Relaxed surfaces of Ba3LiRuNb4O15 (Pmc21)

Miller indices refer to the conventional cell with roughly a = 4.0 Å, b = 12.7 Å, c = 12.7 Å. A slab's termination, or an adsorbate's site, needn't be the most stable one. Unless it was free, the lattice is the bulk crystal's, which may come from another functional.

A (011) slab (12 Ba, 4 Li, 16 Nb, 60 O and 4 Ru atoms, net moment 4.5 μB), relaxed in r2SCAN with the first 50 atoms held:
96
Lattice="3.9894 0 0 0 17.9208 0 0 0 34.0047" pbc="T T F"
Li 0 0.171 11.992
Ba 0 14.106 11.972
O 1.995 0.763 13.294
O 1.995 3.653 13.324
O 1.995 9.877 13.447
O 1.995 12.581 13.456
O 0 16.801 13.738
Nb 1.995 5.426 13.832
O 0 5.652 13.844
Nb 1.995 16.899 13.9
Li 0 11.179 14.039
O 1.995 7.454 14.607
O 1.995 14.995 14.618
Ba 0 2.277 14.916
Nb 1.995 9.271 15.233
O 0 9.434 15.331
O 0 13.026 15.333
Nb 1.995 13.082 15.281
O 1.995 4.893 15.706
O 1.995 17.525 15.717
O 1.995 11.233 16.026
Ba 0 6.679 16.433
Ba 0 15.699 16.493
O 1.995 2.264 16.86
O 1.995 8.554 17.137
O 1.995 13.883 17.144
O 0 0.367 17.519
O 0 4.156 17.518
Nb 1.995 0.38 17.745
Nb 1.995 4.06 17.703
Ba 0 11.2 18.025
O 1.995 6.028 18.25
O 1.995 16.427 18.279
Nb 1.995 7.892 19.049
O 0 14.615 19.016
O 0 7.84 19.106
Nb 1.995 14.43 19.112
O 1.995 0.888 19.517
O 1.995 3.644 19.503
O 1.995 12.63 19.529
O 1.995 9.717 19.551
Ru 1.995 2.265 20.944
Ba 0 5.148 20.933
O 1.995 7.147 20.899
O 0 11.065 20.908
Ru 1.995 11.19 20.908
O 1.995 15.273 20.908
Ba 0 17.217 20.895
Li 0 9.134 20.953
O 0 2.265 21.069
O 1.995 11.245 8.29
O 0 9.233 8.577
O 0 13.277 8.554
Nb 1.995 13.049 8.825
Nb 1.995 9.308 8.892
O 1.995 7.298 9.091
O 1.995 15.253 9.063
Ba 0 2.408 9.386
O 1.995 0.752 10.064
O 0 5.635 10.072
O 1.995 3.786 10.222
Nb 1.995 5.741 10.217
Nb 1.995 16.717 10.196
O 0 16.847 10.362
O 1.995 12.78 10.62
O 1.995 9.64 10.668
Ru 1.995 2.253 11.848
O 0 2.042 11.86
O 1.995 6.421 11.957
Ru 1.995 11.236 11.993
O 1.995 16.022 11.955
O 0 11.198 12.114
Ba 0 8.392 12.186
O 1.995 0.791 22.167
O 1.995 3.724 22.178
O 1.995 12.602 22.301
O 1.995 9.814 22.358
O 0 7.932 22.745
O 0 14.509 22.867
Nb 1.995 14.454 22.881
Nb 1.995 7.964 22.967
Li 0 2.213 23.107
O 1.995 6.051 23.446
O 1.995 16.36 23.432
Ba 0 11.466 23.52
O 0 0.313 24.066
O 0 4.177 24.072
Nb 1.995 0.305 24.234
Nb 1.995 4.156 24.237
O 1.995 2.239 24.504
O 1.995 13.908 24.707
O 1.995 8.397 24.78
Ba 0 15.702 25.407
Ba 0 6.638 25.468
O 1.995 4.984 25.887
O 1.995 17.389 25.872

A (111) slab (18 Ba, 6 Li, 24 Nb, 90 O and 6 Ru atoms, net moment 6 μB), relaxed in r2SCAN with the first 55 atoms held:
144
Lattice="13.2868 0 0 1.1978 13.2293 0 0 0 26.5754" pbc="T T F"
O 0.688 6.142 11.256
O 10.414 10.053 11.261
O 5.18 1.659 11.386
Ba 13.1 0.789 11.544
O 8.958 5.339 11.55
Li 7.686 6.792 11.568
Ba 4.984 9.722 11.56
O 3.131 11.934 11.615
O 12.98 8.794 11.726
O 7.722 0.392 11.841
O 4.122 4.321 11.838
Nb 1.473 7.988 12.069
Nb 12.305 10.73 12.086
O 12.632 3.887 12.321
O 3.169 6.872 12.291
O 7.992 8.821 12.278
O 11.401 12.442 12.303
Li 4.403 13.157 12.401
Nb 9.419 1.201 12.642
Nb 4.966 5.989 12.616
O 8.486 2.786 12.811
O 6.535 4.95 12.82
Ba 11.078 7.039 12.757
O 2.406 9.404 12.801
O 13.844 11.447 12.807
O 2.899 2.011 12.926
O 6.521 12.59 12.927
O 11.198 1.685 13.372
Ba 1.784 4.725 13.374
Ru 8.444 4.7 13.372
O 5.711 7.678 13.369
Ru 2.447 11.31 13.387
Ba 9.107 11.332 13.399
O 0.814 7.255 13.816
O 11.545 10.053 13.816
O 10.334 4.494 13.932
O 8.364 6.609 13.92
Ba 5.907 2.368 14.022
O 4.356 11.215 13.986
O 2.527 13.205 13.982
Nb 11.873 3.499 14.138
Nb 7.569 8.301 14.166
O 8.88 0.458 14.425
O 0.477 2.48 14.454
O 4.37 5.515 14.462
O 6.769 10.149 14.458
Nb 2.124 1.524 14.708
Nb 5.925 11.969 14.728
O 12.777 5.047 14.901
O 9.217 8.959 14.905
O 3.982 0.564 15.031
O 7.761 4.245 15.195
Li 6.488 5.697 15.213
Ba 13.1 12.924 15.189
O 1.933 10.84 15.26
O 2.712 7.838 7.42
O 12.3 12.096 7.463
O 10.305 1.381 7.941
O 5.085 6.756 7.913
O 10.352 6.596 8.006
O 14.16 9.911 7.97
O 3.295 0.016 8.078
Ba 1.565 2.047 8.175
Li 9.392 8.144 8.17
Ba 6.409 11.334 8.176
Ba 12.593 7.256 8.542
Nb 2.557 9.186 8.527
Nb 13.607 11.669 8.541
O 0.627 5.02 8.744
O 9.169 10.003 8.667
Li 4.659 1.201 8.782
O 3.967 10.405 8.821
O 1.652 12.962 8.84
O 7.74 5.95 8.904
O 9.483 3.893 9.051
Nb 6.352 7.141 9.081
O 6.415 0.343 9.242
Nb 10.678 2.499 9.239
O 3.969 3.001 9.257
Ba 10.242 12.498 9.34
Ba 3.067 5.705 9.407
O 6.766 8.954 9.426
O 12.554 2.713 9.564
Ru 9.624 5.8 9.626
Ru 3.656 12.438 9.676
O 2.234 8.309 10.134
O 11.533 5.438 10.208
O 9.389 7.694 10.208
O 12.738 11.432 10.158
O 2.418 1.035 10.447
O 5.504 12.238 10.431
Ba 7.168 3.559 10.459
Nb 13.185 4.585 10.472
Nb 8.832 9.485 10.455
O 10.096 1.479 10.713
O 5.618 6.604 10.743
O 1.696 3.568 10.796
O 7.945 11.258 10.794
Nb 3.395 2.624 11.043
Nb 7.165 13.088 11.05
Ba 3.366 8.099 15.16
O 11.702 7.649 15.359
O 7.608 12.588 15.485
O 2.892 3.052 15.582
Li 3.337 12.07 15.595
Nb 11.052 9.638 15.805
Nb 13.362 6.769 15.872
O 11.552 2.688 15.971
O 2.014 5.697 16.044
O 6.725 7.806 15.989
O 10.043 11.347 15.976
O 5.355 3.707 16.345
O 12.616 10.461 16.314
O 0.972 8.333 16.431
Nb 9.286 13.199 16.474
O 7.363 1.745 16.591
Nb 3.716 4.834 16.583
O 1.849 0.564 16.651
O 5.218 11.444 16.655
Ru 7.353 3.681 16.913
Ru 1.157 10.215 16.859
Ba 9.956 6.403 17.148
O 9.904 0.565 17.159
O 4.53 6.439 17.297
Ba 4.583 1.544 17.444
O 12.685 6.021 17.398
O 10.398 8.933 17.375
Nb 10.444 2.36 17.471
O 7.138 5.539 17.489
O 3.035 9.722 17.497
Ba 8.155 10.154 17.498
Ba 0.549 3.625 17.592
O 9.214 3.737 17.693
Nb 6.423 7.199 17.741
O 14.257 12.122 17.754
O 8.541 12.63 18.013
O 3.187 3.923 18.058
Nb 4.51 10.514 18.102
Nb 2.427 13.11 18.307
O 5.626 9.119 18.525
O 7.893 7.777 18.629
O 11.622 2.582 18.756
O 3.848 12.017 19.136
O 0.892 1.339 19.213

A (100) slab (18 Ba, 6 Li, 24 Nb, 90 O and 6 Ru atoms, net moment 6 μB), relaxed in r2SCAN with the first 48 atoms held:
144
Lattice="12.6737 0 0 0 12.6702 0 0 0 25.7735" pbc="T T F"
Ba 9.548 0.023 11.889
O 3.282 0.087 11.889
O 6.837 1.092 11.889
Li 4.616 1.483 11.889
Ba 1.06 2.062 11.889
O 10.565 2.574 11.889
O 4.295 3.63 11.889
Ba 7.449 4.287 11.889
O 0.57 5.253 11.889
Ba 3.126 6.358 11.889
O 9.392 6.422 11.889
O 5.837 7.428 11.889
Li 8.058 7.818 11.889
Ba 11.614 8.397 11.889
O 2.109 8.909 11.889
O 8.378 9.965 11.889
Ba 5.225 10.622 11.889
O 12.104 11.588 11.889
O 5.195 0.08 13.884
O 11.325 0.771 13.884
Nb 6.84 1.015 13.884
O 8.724 1.768 13.884
O 3.277 1.985 13.884
Nb 10.502 2.772 13.884
O 6.059 2.85 13.884
O 12.368 3.446 13.884
Nb 4.111 3.676 13.884
O 9.524 4.339 13.884
O 2.384 4.519 13.884
Nb 0.401 5.404 13.884
O 4.95 5.529 13.884
Ru 9.48 6.333 13.884
O 11.462 6.298 13.884
O 7.479 6.415 13.884
O 1.349 7.106 13.884
Nb 5.834 7.35 13.884
O 3.95 8.103 13.884
O 9.397 8.32 13.884
Nb 2.172 9.107 13.884
O 6.615 9.185 13.884
O 0.306 9.781 13.884
Nb 8.563 10.011 13.884
O 3.15 10.674 13.884
O 10.29 10.854 13.884
Nb 12.273 11.739 13.884
O 7.724 11.865 13.884
O 1.212 12.633 13.884
Ru 3.193 12.669 13.884
Ba 9.583 0.038 7.823
Li 4.736 1.637 7.793
Ba 3.091 6.373 7.823
Li 7.938 7.973 7.793
O 6.614 0.878 7.889
O 10.589 2.459 7.943
O 4.05 3.484 7.906
O 6.059 7.213 7.889
O 2.085 8.794 7.943
O 8.623 9.819 7.906
O 3.442 0.241 8.024
O 0.774 5.139 7.988
O 9.232 6.576 8.024
O 11.9 11.474 7.988
Ba 1.34 2.351 8.115
Ba 7.332 4.681 8.093
Ba 11.334 8.687 8.115
Ba 5.342 11.016 8.093
Nb 10.526 2.781 9.741
Nb 2.147 9.116 9.741
O 1.212 0.066 9.783
Nb 6.84 1.069 9.753
O 8.681 1.689 9.805
O 6.04 2.841 9.804
Nb 4.092 3.706 9.794
O 9.408 4.324 9.815
Nb 0.414 5.447 9.788
O 4.948 5.475 9.759
O 11.462 6.401 9.783
Nb 5.833 7.404 9.753
O 3.992 8.025 9.805
O 6.634 9.176 9.804
Nb 8.581 10.041 9.794
O 3.266 10.659 9.815
O 7.726 11.81 9.759
Nb 12.259 11.782 9.788
Ru 3.217 0.025 9.904
O 11.261 0.763 9.903
O 12.344 3.47 9.902
O 2.377 4.52 9.943
Ru 9.457 6.36 9.904
O 1.412 7.098 9.903
O 0.33 9.805 9.902
O 10.297 10.855 9.943
O 3.186 1.996 10.063
O 7.441 6.304 10.075
O 9.487 8.331 10.063
O 5.233 12.639 10.075
Li 4.666 1.448 15.757
Li 8.008 7.783 15.757
Ba 9.507 0.007 15.941
O 4.343 3.638 15.945
O 0.666 5.145 15.925
Ba 3.167 6.342 15.941
O 9.115 6.295 15.867
O 8.331 9.973 15.945
O 12.008 11.48 15.925
O 3.558 12.63 15.867
O 6.807 1.156 15.986
O 10.597 2.558 15.954
O 5.867 7.491 15.986
O 2.077 8.893 15.954
Ba 1.073 2.102 16.127
Ba 7.425 4.283 16.127
Ba 11.6 8.437 16.127
Ba 5.249 10.618 16.127
O 11.486 6.215 17.727
O 1.188 12.55 17.727
O 3.287 1.97 17.825
Nb 10.459 2.715 17.799
Nb 4.118 3.633 17.816
Nb 0.438 5.378 17.758
Ru 9.504 6.324 17.79
O 9.387 8.305 17.825
Nb 2.215 9.05 17.799
Nb 8.556 9.968 17.816
Nb 12.236 11.713 17.758
Ru 3.169 12.659 17.79
Nb 6.798 0.963 17.855
O 9.606 4.333 17.893
O 4.985 5.514 17.946
Nb 5.875 7.298 17.855
O 3.068 10.668 17.893
O 7.688 11.85 17.946
O 5.184 0.103 17.983
O 11.345 0.765 17.984
O 8.722 1.79 18.026
O 2.391 4.484 17.995
O 7.49 6.438 17.983
O 1.329 7.1 17.984
O 3.951 8.125 18.026
O 10.282 10.819 17.995
O 5.924 2.741 18.23
O 12.259 3.568 18.178
O 6.75 9.076 18.23
O 0.414 9.903 18.178
